Relaxed point defects in Ba2SnZrO6 (P4/mmm)

Each is one defect in a periodic cell, named by the atoms that it adds and removes. Nearby atoms may have rearranged, and its site needn't be the most stable one. Unless it was free, the lattice is the bulk crystal's, which may come from another functional.

O in place of one Sn atom (Ba20O61Sn9Zr10, charge -3, atomic moments summing to 0.9 μB), loosely relaxed in r2SCAN:
100
Lattice="-4.1761 -8.3522 0 -8.3522 4.1761 0 4.1761 0 -16.6229" pbc="T T T"
O -1.924 -6.306 -16.608
Ba 0.159 -4.26 -16.547
Ba -4.357 -4.005 -16.493
Ba -4.334 -0.157 -16.475
O -7.516 -2.457 -14.927
O -4.205 -6.365 -14.652
Sn -2.219 -6.251 -14.581
O -6.223 -4.392 -14.558
O -2.045 -4.201 -14.575
O -3.996 -2.104 -14.551
Sn -2.03 -2.104 -14.568
Sn 2.099 -2.003 -14.56
O -0.004 -1.949 -14.565
O 2.194 0.044 -14.556
Sn -2.13 2.001 -14.575
O -2.085 -0.007 -14.527
O -6.35 0.21 -14.539
O -4.189 2.069 -14.523
O -0.171 -6.042 -14.192
Ba -4.339 -4.013 -12.68
Ba -4.371 -0.169 -12.709
Ba -8.195 -4.127 -12.59
O -2.209 -6.259 -12.511
Ba 0.141 -4.115 -12.489
O -1.995 -2.107 -12.475
O 2.063 -1.965 -12.468
Ba -0.024 0.013 -12.489
O -2.047 2.032 -12.475
O -6.263 -2.102 -12.321
Zr -2.102 -6.234 -10.449
O -8.379 -2.076 -10.357
Zr -6.272 -2.078 -10.4
Zr -2.088 -2.089 -10.423
Zr -6.236 2.13 -10.415
O -4.168 2.119 -10.36
Zr -2.091 2.074 -10.428
O -4.181 -6.268 -10.312
O -6.264 -4.193 -10.323
O -2.072 -4.167 -10.341
O -4.157 -2.083 -10.323
O 0.016 -2.067 -10.342
O -6.264 0.039 -10.343
O -2.064 -0.007 -10.344
O 2.079 0.032 -10.33
O -2.082 -6.246 -8.299
Ba -8.347 -4.161 -8.332
Ba -4.177 -4.175 -8.34
Ba 0.004 -4.167 -8.333
O -2.057 -2.089 -8.293
Ba -4.166 -0.001 -8.338
Ba 0.001 0.008 -8.333
O -6.25 2.099 -8.289
O -2.101 2.073 -8.288
O -6.283 -2.08 -8.241
Zr -6.262 -6.266 -6.216
O -4.173 -6.262 -6.212
Zr -2.08 -6.262 -6.246
O -10.439 -4.175 -6.218
O -6.255 -4.183 -6.218
O -2.081 -4.175 -6.209
O -8.349 -2.093 -6.185
Zr -6.257 -2.089 -6.199
O -4.166 -2.082 -6.233
Zr -2.083 -2.09 -6.225
O 0.011 -2.093 -6.203
O -6.259 0.002 -6.202
O -2.074 -0.001 -6.218
Zr -6.254 2.09 -6.215
O -4.171 2.085 -6.227
O -6.303 -6.261 -4.112
Ba -8.336 -4.195 -4.086
Ba -4.178 -4.175 -4.102
O -10.436 -2.1 -4.147
O -6.213 -2.123 -4.106
O -2.097 -2.061 -4.134
Ba -8.333 -0.004 -4.1
Ba -4.159 -0.005 -4.107
Ba -0.003 -0.006 -4.122
O -6.217 2.069 -4.12
O -4.191 -6.279 -2.175
O -2.083 -4.149 -2.157
O -8.313 -2.098 -2.159
O -8.347 2.078 -2.157
O -10.436 -4.227 -2.138
O -6.251 -4.19 -2.076
Sn -10.438 -2.095 -2.143
Sn -6.243 -2.115 -2.052
O -4.155 -2.101 -2.087
Sn -2.076 -2.085 -2.082
O -6.224 -0.026 -2.142
O -2.086 0.007 -2.105
Sn -6.257 2.044 -2.067
Sn -6.256 -6.252 -2.04
O -4.157 2.071 -2.023
O -10.396 -2.067 -0.2
Ba -8.271 4.107 -0.068
O -6.208 -2.061 -0.03
O -2.065 -2.02 -0.042
Ba -4.198 -0.019 -0.045
O -6.326 1.983 -0.044

O in place of one Sn atom (Ba20O61Sn9Zr10, charge -5, atomic moments summing to 0.9 μB), loosely relaxed in r2SCAN:
100
Lattice="-4.1761 -8.3522 0 -8.3522 4.1761 0 4.1761 0 -16.6229" pbc="T T T"
Ba 0.144 -4.306 -16.535
Ba -8.192 -4.02 -16.544
Ba -4.33 -4.01 -16.545
Ba -4.33 -0.119 -16.533
O -2.062 -4.149 -14.66
O -2.016 0.019 -14.737
O -4.169 -6.26 -14.609
O -0.191 -6.26 -14.638
Sn -2.158 -6.223 -14.642
O -6.255 -4.346 -14.57
Sn -2.011 -2.069 -14.645
O -3.981 -2.025 -14.65
O -0.003 -2.023 -14.587
Sn 2.088 -1.997 -14.633
O 1.999 0.022 -14.637
O -6.287 0.214 -14.641
Sn -2.107 2.036 -14.584
O -4.189 2.118 -14.644
Ba -8.315 -4.002 -12.826
Ba -4.231 -3.955 -12.842
Ba 0.178 -4.312 -12.724
Ba -4.319 -0.104 -12.711
O -2.154 -6.24 -12.534
O -2.042 -2.038 -12.538
O 2.106 -1.991 -12.532
Ba -0.024 0.027 -12.55
O -2.114 1.761 -12.534
O -6.251 -1.841 -12.352
O -6.265 -4.239 -11.367
Zr -2.105 -6.228 -10.492
Zr -2.073 -2.06 -10.488
Zr -6.247 2.092 -10.487
Zr -2.105 2.202 -10.457
O -4.191 -6.219 -10.356
O -2.009 -4.165 -10.352
O -8.369 -2.167 -10.373
Zr -6.263 -2.224 -10.436
O 0.011 -2.053 -10.384
O -6.249 0.043 -10.367
O -2.092 -0.001 -10.387
O 2.005 0.036 -10.363
O -4.154 -2.174 -10.348
O -4.179 2.168 -10.318
O -6.266 -4.202 -9.407
Ba -8.314 0.017 -8.421
Ba -4.175 0.01 -8.429
Ba -0.026 0.021 -8.4
O -2.093 -6.24 -8.31
Ba -8.531 -4.161 -8.301
Ba -4.003 -4.154 -8.3
O -2.064 -2.047 -8.314
O -6.28 -1.805 -8.274
O -2.079 1.827 -8.291
O -6.283 2.103 -8.309
Zr -6.269 -6.247 -6.289
O -6.261 -4.159 -6.309
Zr -6.262 -2.07 -6.279
O -4.172 -6.225 -6.219
Zr -2.087 -6.243 -6.241
O -10.465 -4.154 -6.201
O -2.063 -4.158 -6.211
O -8.358 -2.089 -6.215
O -4.164 -2.083 -6.242
Zr -2.073 -2.053 -6.239
O 0.002 -2.071 -6.237
Zr -6.276 2.092 -6.236
O -4.186 2.119 -6.244
O -6.273 0.031 -6.134
O -2.079 0.007 -6.127
O -6.289 -6.203 -4.168
O -2.089 -6.233 -4.153
O -6.244 -2.102 -4.162
O -2.066 -2.087 -4.153
Ba -8.342 -4.169 -4.122
Ba -4.186 -4.144 -4.118
Ba -8.338 0.02 -4.109
Ba -4.178 0.025 -4.138
Ba -0.01 0.024 -4.118
O -6.279 2.115 -4.146
O -4.206 -6.24 -2.179
O -10.434 -4.177 -2.175
O -6.268 -4.158 -2.151
O -2.091 -4.126 -2.156
O -8.321 -2.07 -2.174
O -4.16 -2.042 -2.19
O -6.256 0.013 -2.162
O -2.096 0.035 -2.198
O -4.191 2.092 -2.17
Sn -6.284 -6.229 -2.113
Sn -10.44 -2.063 -2.14
Sn -6.241 -2.084 -2.11
Sn -2.074 -2.048 -2.104
O -8.353 2.117 -2.144
Sn -6.281 2.096 -2.092
O -10.441 -2.08 -0.19
O -6.327 -6.275 -0.099
O -6.178 -2.075 -0.102
O -2.128 -1.989 -0.095
Ba -4.18 0.032 -0.076
O -6.236 2.108 -0.076

O in place of one Sn atom (Ba20O61Sn9Zr10, charge +1, atomic moments summing to 0.8 μB), loosely relaxed in r2SCAN:
100
Lattice="-4.1761 -8.3522 0 -8.3522 4.1761 0 4.1761 0 -16.6229" pbc="T T T"
Ba -8.275 -4.057 -16.589
Ba -4.259 -4.083 -16.572
O 2.082 -2.266 -16.568
Ba -4.201 -0.132 -16.601
Sn -2.208 -6.257 -14.575
O -4.213 -6.25 -14.588
O 0.081 -2.211 -14.563
Sn -1.967 -2.069 -14.566
Sn 2.103 -1.949 -14.568
O -1.994 -0.013 -14.571
O 2.11 0.041 -14.599
O -4.246 1.882 -14.558
Sn -2.119 2.016 -14.592
O -0.23 -6.033 -14.519
O -6.395 -4.336 -14.542
O -2.079 -4.168 -14.541
O -3.942 -2.232 -14.549
O -6.24 -0.326 -14.309
O -6.216 -1.663 -14.072
O -6.249 -1.945 -12.726
Ba -8.317 -4.094 -12.57
Ba -4.246 -4.126 -12.593
O -2.218 -6.267 -12.502
Ba -0.057 -4.146 -12.453
O -1.954 -2.053 -12.492
O 2.083 -2.096 -12.55
Ba -4.096 0.003 -12.469
Ba -0.004 0.033 -12.456
O -2.101 2.028 -12.523
O -6.273 -4.119 -10.563
O -8.325 -2.077 -10.541
O -4.199 -2.077 -10.518
O -4.185 -6.259 -10.358
Zr -2.105 -6.254 -10.427
O -2.075 -4.164 -10.393
Zr -2.085 -2.081 -10.401
O 0.006 -2.069 -10.369
O -6.258 -0.009 -10.445
O -2.099 0.026 -10.399
O 2.094 0.004 -10.415
Zr -6.253 2.098 -10.421
O -4.174 2.104 -10.415
Zr -2.09 2.128 -10.415
Zr -6.263 -2.06 -10.27
O -2.046 -6.26 -8.326
O -6.29 -6.205 -8.326
Ba -8.385 -4.192 -8.292
Ba -4.15 -4.196 -8.287
Ba -0.023 -4.138 -8.285
O -6.267 -2.111 -8.315
O -2.123 -2.087 -8.315
Ba -4.147 0.033 -8.277
Ba -0.001 0.002 -8.306
O -6.244 2.078 -8.329
O -4.173 -6.261 -6.251
O -0.005 -2.096 -6.255
Zr -6.261 -6.26 -6.206
Zr -2.08 -6.272 -6.232
O -10.438 -4.182 -6.243
O -6.261 -4.174 -6.215
O -2.09 -4.179 -6.237
O -8.343 -2.091 -6.23
Zr -6.263 -2.091 -6.158
O -4.18 -2.09 -6.234
Zr -2.095 -2.088 -6.199
O -6.264 -0.008 -6.247
O -2.087 0.001 -6.246
Zr -6.269 2.082 -6.21
O -4.178 2.086 -6.235
O -6.28 -6.296 -4.116
Ba -8.345 -4.203 -4.088
Ba -4.179 -4.189 -4.092
O -10.438 -2.104 -4.142
O -6.237 -2.089 -4.107
O -2.078 -2.094 -4.1
Ba -8.343 -0.004 -4.096
Ba -4.168 -0.006 -4.099
Ba -0.021 -0.014 -4.096
O -6.288 2.073 -4.117
Sn -6.284 -6.269 -2.06
O -4.197 -6.289 -2.106
O -10.452 -4.204 -2.075
O -6.249 -4.186 -2.089
O -2.082 -4.191 -2.096
Sn -10.437 -2.116 -2.136
O -8.328 -2.112 -2.099
Sn -6.243 -2.112 -2.054
O -4.152 -2.094 -2.08
O -6.268 -0.019 -2.068
O -8.367 2.074 -2.056
Sn -6.286 2.065 -2.062
O -4.196 2.055 -2.098
Sn -2.078 -2.099 -2.03
O -2.092 -0.025 -2.011
O -10.453 -2.034 -0.134
Ba -4.188 0.021 -0.07
O -6.314 -6.251 -0.02
Ba -4.157 -4.269 0
O -6.18 -2.09 -0.013
O -6.286 2.064 -0.023

Ba in place of one O atom (Ba21O59Sn10Zr10, charge +2), loosely relaxed in r2SCAN:
100
Lattice="-4.1761 -8.3522 0 -8.3522 4.1761 0 4.1761 0 -16.6229" pbc="T T T"
O -2.136 -2.054 -16.618
Ba -3.952 0.21 -16.618
Sn -2.051 -6.295 -14.557
O 0.037 -6.288 -14.646
O -2.095 -4.174 -14.565
O -6.246 -4.135 -14.635
O -4.226 -2.06 -14.631
O -6.296 -0.039 -14.624
O -4.182 2.089 -14.566
O -4.146 -6.268 -14.548
Sn -2.139 -2.057 -14.534
O -0.045 -2.084 -14.547
Sn 2.054 -2.13 -14.537
O -2.095 0.042 -14.541
O 2.083 -0.041 -14.548
Sn -2.064 2.133 -14.539
Sn -6.275 -2.086 -14.03
O -2.015 -6.265 -12.536
O -2.155 -2.079 -12.499
Ba -0.014 -0.006 -12.511
O -6.277 2.016 -12.501
O -2.105 2.164 -12.502
Ba -8.416 -4.263 -12.443
Ba -4.118 -4.231 -12.44
Ba -0.077 -4.097 -12.44
Ba -4.119 0.072 -12.426
O -6.257 -2.124 -12.184
O -4.178 -6.262 -10.467
Zr -2.073 -6.279 -10.462
O 2.087 -0.015 -10.455
O -2.094 -4.171 -10.447
Zr -2.121 -2.073 -10.389
O -0.016 -2.093 -10.419
O -2.095 0.011 -10.44
Zr -6.281 2.07 -10.393
O -4.184 2.087 -10.433
Zr -2.079 2.104 -10.393
O -6.269 -4.18 -10.277
O -8.358 -2.089 -10.302
O -4.18 -2.081 -10.307
O -6.274 0 -10.312
Zr -6.275 -2.083 -10.182
O -2.155 -6.277 -8.432
Ba -8.353 -4.224 -8.312
Ba -4.183 -4.177 -8.313
Ba -0.013 -4.129 -8.312
O -2.074 -2.047 -8.311
Ba -4.167 0.019 -8.277
Ba -0.023 -0.019 -8.348
O -2.123 2.046 -8.315
O -6.272 2.089 -8.312
O -6.216 -2.077 -8.191
Zr -2.09 -6.27 -6.442
O -4.191 -6.271 -6.335
O -10.441 -4.176 -6.31
O -2.094 -4.172 -6.346
O -8.364 -2.087 -6.305
Zr -6.245 -6.28 -6.237
O -6.275 -4.182 -6.178
Zr -6.291 -2.074 -6.161
O -4.189 -2.093 -6.157
Zr -2.111 -2.104 -6.231
O -0.006 -2.086 -6.193
O -6.279 0.014 -6.17
O -2.096 -0.012 -6.186
Zr -6.261 2.106 -6.232
O -4.175 2.09 -6.203
O -2.168 -6.23 -4.441
Ba -8.287 -4.258 -4.185
Ba -4.247 -4.123 -4.184
Ba -0.07 -0.071 -4.199
Ba -8.302 0.087 -4.181
O -6.207 -6.274 -4.125
O -2.085 -2.164 -4.122
O -6.347 -2.087 -4.089
Ba -4.174 0.004 -4.113
O -6.266 2.157 -4.123
Sn -10.445 -2.093 -2.597
Sn -6.225 -6.295 -2.089
O -6.269 -4.179 -2.059
Sn -6.314 -2.059 -2.068
O -4.219 -2.084 -2.074
Sn -2.123 -2.132 -2.086
O -6.272 0.039 -2.076
O -2.094 -0.042 -2.082
O -8.358 2.087 -2.057
Sn -6.241 2.128 -2.086
O -4.144 2.082 -2.079
O -4.139 -6.294 -1.981
O -2.117 -4.218 -1.99
O -10.419 -4.139 -2.002
O -8.403 -2.066 -1.99
O -6.238 -6.302 -0.007
Ba -8.156 -4.406 -0.002
Ba -4.387 -3.947 0.001
Ba -10.447 -2.091 -0.002
O -2.128 -2.131 0
Ba -0.23 -0.208 -0.005
Ba -4.186 -0.001 -0.001
O -6.235 2.13 -0.001

Ba in place of one O atom (Ba21O59Sn10Zr10, charge +4), loosely relaxed in r2SCAN:
100
Lattice="-4.1761 -8.3522 0 -8.3522 4.1761 0 4.1761 0 -16.6229" pbc="T T T"
O -2.061 -6.299 -16.617
Ba 0.012 -4.177 -16.617
O -2.053 -2.059 -16.557
O 2.131 -2.047 -16.612
Ba 0.019 0.02 -16.59
Sn -6.238 -2.091 -14.727
O -4.158 -2.079 -14.663
O -4.153 -6.257 -14.56
Sn -2.057 -6.284 -14.581
O -6.246 -4.166 -14.604
Sn -2.093 -2.071 -14.56
Sn 2.081 -2.101 -14.584
O -6.268 -0.006 -14.619
Sn -2.068 2.118 -14.579
O 0.029 -6.278 -14.53
O -2.069 -4.185 -14.544
O -0.007 -2.076 -14.511
O -2.072 0.032 -14.498
O 2.099 -0.016 -14.504
O -4.165 2.087 -14.531
O -6.08 -2.086 -12.732
Ba -4.089 -4.255 -12.646
Ba -8.403 -4.226 -12.596
Ba -0.064 -4.156 -12.611
Ba -4.104 0.098 -12.645
O -2.108 -6.267 -12.504
O -2.198 -2.097 -12.515
Ba 0.009 0.016 -12.546
O -6.274 1.986 -12.516
O -2.051 2.208 -12.492
Zr -6.159 -2.1 -10.877
O -8.276 -2.112 -10.631
O -0.06 -2.075 -10.461
Zr -2.155 -2.027 -10.48
O -2.103 0.047 -10.481
Zr -6.331 2.017 -10.48
Zr -2.032 -6.277 -10.437
O -2.108 -4.156 -10.365
O 2.073 -0.053 -10.389
O -4.213 2.028 -10.419
Zr -2.072 2.117 -10.42
O -4.142 -6.245 -10.287
O -6.309 -4.051 -10.176
O -4.249 -2.072 -10.236
O -6.345 -0.143 -10.228
O -1.641 -6.282 -8.315
Ba -8.641 -4.727 -8.313
Ba -4.097 -4.232 -8.312
Ba -0.305 -3.639 -8.306
Ba -7.281 -2.078 -8.315
O -2.118 -1.918 -8.308
Ba -4.1 0.016 -8.309
Ba -0.029 0.054 -8.311
O -6.394 2.013 -8.311
O -2.157 2.026 -8.311
O -6.311 -4.049 -6.451
O -4.248 -2.072 -6.38
O -6.345 -0.14 -6.393
O -4.144 -6.243 -6.337
O -2.11 -4.154 -6.256
Zr -2.033 -6.278 -6.201
Zr -6.249 -6.234 -6.201
O -10.455 -4.228 -6.237
O -0.06 -2.073 -6.157
O -4.214 2.031 -6.204
Zr -2.156 -2.026 -6.126
O -2.105 0.049 -6.137
Zr -6.33 2.019 -6.142
O -8.277 -2.108 -5.999
Zr -6.162 -2.098 -5.75
O -2.105 -6.265 -4.137
O -6.241 -6.143 -4.128
O -2.189 -2.092 -4.091
Ba 0.001 0.009 -4.073
O -6.277 1.992 -4.105
Ba -8.404 -4.233 -4.035
Ba -4.091 -4.247 -3.979
Ba -8.42 0.031 -4.014
Ba -4.103 0.094 -3.967
O -6.076 -2.109 -3.895
O -4.159 -6.262 -2.096
O -10.427 -4.199 -2.123
O -2.07 -4.178 -2.079
Sn -10.416 -2.107 -2.085
O -8.326 -2.1 -2.097
O -2.077 0.026 -2.112
O -8.365 2.103 -2.096
O -4.166 2.086 -2.073
Sn -6.241 -6.241 -2.04
O -6.248 -4.167 -1.998
O -4.154 -2.08 -1.96
Sn -2.096 -2.072 -2.023
O -6.27 -0.005 -2.033
Sn -6.273 2.07 -2.034
Sn -6.243 -2.084 -1.905
O -10.46 -2.112 -0.083
Ba -8.334 -4.204 -0.009
Ba -8.345 0.029 -0.005
O -6.269 2.087 0.001
Ba -8.351 4.165 -0.022

Ba in place of one O atom (Ba21O59Sn10Zr10, charge +3, atomic moments summing to 1 μB), loosely relaxed in r2SCAN:
100
Lattice="-4.1761 -8.3522 0 -8.3522 4.1761 0 4.1761 0 -16.6229" pbc="T T T"
Ba -0.205 -3.947 -16.621
O -2.145 -2.056 -16.619
Ba -3.956 0.204 -16.619
O 0.079 -6.277 -14.671
O -6.257 -4.092 -14.668
O -4.268 -2.069 -14.656
O -4.15 -6.261 -14.555
Sn -2.043 -6.294 -14.559
O -2.096 -4.174 -14.581
O -0.04 -2.091 -14.556
O -6.288 -0.082 -14.648
O -2.099 0.036 -14.553
O 2.087 -0.035 -14.558
O -4.183 2.088 -14.579
Sn -2.147 -2.058 -14.538
Sn 2.054 -2.137 -14.54
Sn -2.065 2.14 -14.541
Sn -6.275 -2.086 -14.019
O -1.993 -6.26 -12.55
O -2.174 -2.083 -12.515
Ba -0.016 -0.006 -12.513
O -6.274 1.998 -12.517
O -2.109 2.185 -12.517
Ba -8.419 -4.267 -12.435
Ba -4.116 -4.233 -12.431
Ba -0.082 -4.092 -12.431
Ba -4.115 0.076 -12.417
O -6.25 -2.148 -12.184
O -4.177 -6.262 -10.485
Zr -2.072 -6.281 -10.463
O -2.095 -4.17 -10.453
O -2.094 0.013 -10.457
O 2.086 -0.018 -10.475
Zr -2.125 -2.071 -10.387
O -0.018 -2.093 -10.433
Zr -6.283 2.067 -10.392
O -4.185 2.087 -10.442
Zr -2.077 2.106 -10.391
O -6.269 -4.182 -10.269
O -8.358 -2.089 -10.304
O -4.18 -2.078 -10.308
O -6.276 -0.001 -10.323
Zr -6.277 -2.082 -10.177
O -2.16 -6.284 -8.437
Ba -0.021 -0.017 -8.353
Ba -8.353 -4.223 -8.312
Ba -4.183 -4.177 -8.313
Ba -0.013 -4.129 -8.312
O -2.074 -2.038 -8.311
Ba -4.169 0.018 -8.273
O -2.126 2.037 -8.315
O -6.271 2.089 -8.313
O -6.212 -2.069 -8.185
Zr -2.089 -6.271 -6.446
O -2.093 -4.171 -6.354
O -4.192 -6.274 -6.34
O -10.438 -4.175 -6.298
O -8.365 -2.085 -6.295
Zr -6.241 -6.282 -6.24
O -6.275 -4.183 -6.172
Zr -6.293 -2.072 -6.159
Zr -2.113 -2.106 -6.234
O -0.006 -2.084 -6.185
O -6.277 0.017 -6.153
O -2.097 -0.014 -6.168
Zr -6.259 2.108 -6.233
O -4.173 2.09 -6.19
O -4.19 -2.092 -6.139
O -2.196 -6.206 -4.441
Ba -8.279 -4.267 -4.193
Ba -4.25 -4.12 -4.193
Ba -0.074 -0.075 -4.207
Ba -8.297 0.094 -4.189
O -6.186 -6.269 -4.109
O -2.082 -2.186 -4.108
O -6.368 -2.091 -4.074
Ba -4.172 0.006 -4.111
O -6.268 2.174 -4.108
Sn -10.442 -2.093 -2.608
Sn -6.215 -6.295 -2.084
Sn -6.319 -2.06 -2.066
O -4.213 -2.091 -2.067
Sn -2.121 -2.141 -2.084
O -6.276 0.033 -2.064
O -2.089 -0.037 -2.071
Sn -6.241 2.135 -2.084
O -4.147 2.09 -2.07
O -4.096 -6.285 -1.951
O -2.106 -4.261 -1.959
O -6.267 -4.18 -2.042
O -10.425 -4.096 -1.977
O -8.444 -2.076 -1.969
O -8.356 2.087 -2.045
O -6.229 -6.298 -0.005
Ba -8.16 -4.405 -0.003
Ba -10.447 -2.088 -0.002
O -2.124 -2.141 0
Ba -0.232 -0.205 -0.004
Ba -4.181 -0.001 -0.001
O -6.239 2.138 -0.001

Ba in place of one Zr atom (Ba21O60Sn10Zr9, charge -2), loosely relaxed in r2SCAN:
100
Lattice="-4.1761 -8.3522 0 -8.3522 4.1761 0 4.1761 0 -16.6229" pbc="T T T"
O -6.276 0.02 -14.802
O -0.037 -6.28 -14.655
Sn -6.269 -2.086 -14.72
O -4.15 -2.089 -14.724
O -2.101 -0.015 -14.654
O -4.181 -6.289 -14.635
Sn -2.106 -6.278 -14.585
O -6.263 -4.205 -14.589
O -2.073 -4.183 -14.624
Sn -2.091 -2.097 -14.608
O 0.003 -2.101 -14.559
Sn 2.096 -2.106 -14.579
O -4.172 2.059 -14.606
Sn -2.084 2.077 -14.597
O 2.084 -0.025 -14.513
O -6.22 -1.948 -12.798
O -2.156 -6.203 -12.559
Ba -0.063 -4.167 -12.626
O -2.102 -2.097 -12.575
Ba -4.119 -0.022 -12.604
O -2.085 1.949 -12.573
Ba -8.308 -4.173 -12.513
Ba -4.233 -4.133 -12.498
Ba -0.021 -0.009 -12.524
O -6.214 1.89 -12.533
O -6.194 -4.352 -10.626
O 0.037 -2.224 -10.561
O 1.782 -0.002 -10.499
Zr -2.145 -6.267 -10.431
O -1.892 -4.237 -10.385
O -8.615 -2.578 -10.412
O -3.953 -2.366 -10.398
Zr -2.023 -2.11 -10.419
Ba -6.335 -1.855 -10.438
O -2.091 -0.055 -10.412
O -4.189 2.143 -10.447
Zr -2.114 2.087 -10.425
Zr -6.268 2.171 -10.393
O -4.223 -6.288 -10.348
O -6.2 0.378 -9.629
Ba -4.198 -4.158 -8.375
O -2.115 -6.299 -8.271
O -6.305 -6.222 -8.28
Ba -8.329 -4.149 -8.312
O -1.991 -2.077 -8.283
Ba -0.019 0.061 -8.32
Ba -0.045 -4.123 -8.237
Ba -4.089 0.017 -8.243
O -6.316 2.519 -8.216
O -6.221 -2.428 -8.052
O -6.256 0.037 -6.288
O -4.183 -6.266 -6.186
Zr -6.26 -6.228 -6.185
Zr -2.092 -6.246 -6.212
O -2.118 -4.154 -6.202
Zr -6.259 -2.064 -6.16
Zr -2.081 -2.07 -6.192
O -2.061 0.01 -6.169
Zr -6.26 2.145 -6.23
O -4.173 2.072 -6.189
O 0.007 -2.105 -6.143
O -8.363 -2.031 -6.146
O -4.149 -2.033 -6.126
O -6.263 -4.194 -5.97
O -10.423 -4.128 -5.997
O -6.275 -6.316 -4.08
O -2.1 -6.16 -4.091
Ba -8.35 -4.16 -4.101
Ba -4.172 -4.159 -4.107
O -2.063 -2.105 -4.082
Ba -8.344 0.024 -4.108
Ba -4.177 0.023 -4.106
Ba -0.002 0.011 -4.11
O -6.251 2.039 -4.089
O -6.271 -2.023 -4.042
Sn -6.266 -6.267 -2.058
O -4.182 -6.251 -2.065
O -10.446 -4.169 -2.118
O -6.269 -4.18 -2.064
Sn -10.443 -2.078 -2.089
O -4.166 -2.093 -2.076
Sn -2.087 -2.077 -2.052
O -2.092 0.003 -2.071
O -8.351 2.096 -2.055
Sn -6.261 2.096 -2.066
O -2.077 -4.164 -1.993
O -8.353 -2.085 -2.033
Sn -6.258 -2.081 -2.043
O -6.255 0.011 -2.009
O -4.176 2.097 -2.049
O -10.472 -2.188 -0.077
O -6.282 -6.3 -0.017
Ba -8.347 -4.195 -0.021
Ba -4.191 -4.171 -0.034
O -6.189 -2.115 -0.026
O -2.101 -1.987 -0.013
Ba -8.337 0.019 -0.034
Ba -4.17 -0.004 -0.012
Ba -0.014 -0.013 -0.017
O -6.275 2.124 -0.024

Ba in place of one Zr atom (Ba21O60Sn10Zr9, charge -1, atomic moments summing to 0.9 μB), loosely relaxed in r2SCAN:
100
Lattice="-4.1761 -8.3522 0 -8.3522 4.1761 0 4.1761 0 -16.6229" pbc="T T T"
O -6.272 0.015 -14.772
O -0.04 -6.279 -14.656
Sn -6.266 -2.081 -14.705
O -4.151 -2.08 -14.692
O -4.182 -6.291 -14.629
Sn -2.112 -6.28 -14.59
O -6.26 -4.196 -14.608
O -2.082 -4.18 -14.623
Sn -2.088 -2.094 -14.611
O 0.006 -2.098 -14.568
Sn 2.099 -2.107 -14.587
O -2.096 -0.007 -14.627
O -4.172 2.064 -14.591
Sn -2.083 2.09 -14.601
O 2.084 -0.033 -14.495
O -6.248 -1.995 -12.769
Ba -0.102 -4.174 -12.668
O -2.154 -6.214 -12.559
O -2.087 -2.087 -12.573
Ba -4.075 -0.013 -12.64
O -2.075 2.011 -12.568
Ba -8.271 -4.115 -12.526
Ba -4.246 -4.102 -12.488
Ba -0.038 0.028 -12.546
O -6.23 1.85 -12.531
O 0.062 -2.29 -10.573
O -6.232 -4.28 -10.525
O 1.838 -0.012 -10.478
O -4.2 2.06 -10.491
Zr -6.272 2.209 -10.474
O -4.221 -6.276 -10.38
Zr -2.144 -6.232 -10.437
O -1.965 -4.212 -10.387
O -8.588 -2.475 -10.425
O -3.962 -2.252 -10.403
Zr -2.014 -2.087 -10.427
Ba -6.319 -1.677 -10.406
O -2.015 -0.032 -10.398
Zr -2.111 2.12 -10.435
O -6.227 0.496 -9.322
Ba -4.227 -4.127 -8.387
O -2.125 -6.282 -8.286
O -6.301 -6.239 -8.287
Ba -8.304 -4.129 -8.338
O -1.983 -2.08 -8.285
Ba -0.017 0.061 -8.304
O -6.293 2.385 -8.281
Ba -0.141 -4.153 -8.187
Ba -3.991 -0.002 -8.206
O -6.257 -2.397 -8.074
O -4.186 -6.286 -6.199
Zr -2.103 -6.267 -6.215
Zr -6.258 -6.23 -6.181
O -2.12 -4.174 -6.19
Zr -6.261 -2.074 -6.166
Zr -2.078 -2.085 -6.179
O 0.013 -2.129 -6.158
O -4.148 -2.046 -6.153
O -6.261 0.018 -6.234
O -2.049 -0.002 -6.175
O -4.174 2.046 -6.196
Zr -6.254 2.089 -6.17
O -10.435 -4.177 -6.149
O -8.373 -2.058 -6.149
O -6.264 -4.2 -6
O -6.271 -6.314 -4.085
O -2.108 -6.241 -4.104
Ba -8.343 -4.163 -4.1
Ba -4.177 -4.17 -4.106
O -6.264 -2.055 -4.05
O -2.068 -2.106 -4.087
Ba -8.354 -0.008 -4.097
Ba -4.164 -0.002 -4.091
Ba -0.01 0.005 -4.107
O -6.25 2.069 -4.097
Sn -6.269 -6.274 -2.059
O -4.182 -6.259 -2.066
O -10.448 -4.182 -2.102
O -6.272 -4.188 -2.061
Sn -10.445 -2.093 -2.088
O -8.355 -2.091 -2.052
O -4.165 -2.102 -2.072
Sn -2.085 -2.088 -2.055
O -2.088 -0.006 -2.078
O -8.348 2.083 -2.071
Sn -6.261 2.089 -2.061
O -4.18 2.088 -2.062
O -2.077 -4.178 -2.03
Sn -6.259 -2.09 -2.048
O -6.256 0.006 -2.042
O -10.459 -2.164 -0.07
O -6.289 -6.311 -0.017
Ba -8.348 -4.193 -0.023
Ba -4.188 -4.178 -0.039
O -6.209 -2.1 -0.027
O -2.089 -2.007 -0.018
Ba -8.339 0.012 -0.039
Ba -4.173 -0.009 -0.018
Ba -0.013 -0.013 -0.02
O -6.278 2.102 -0.023
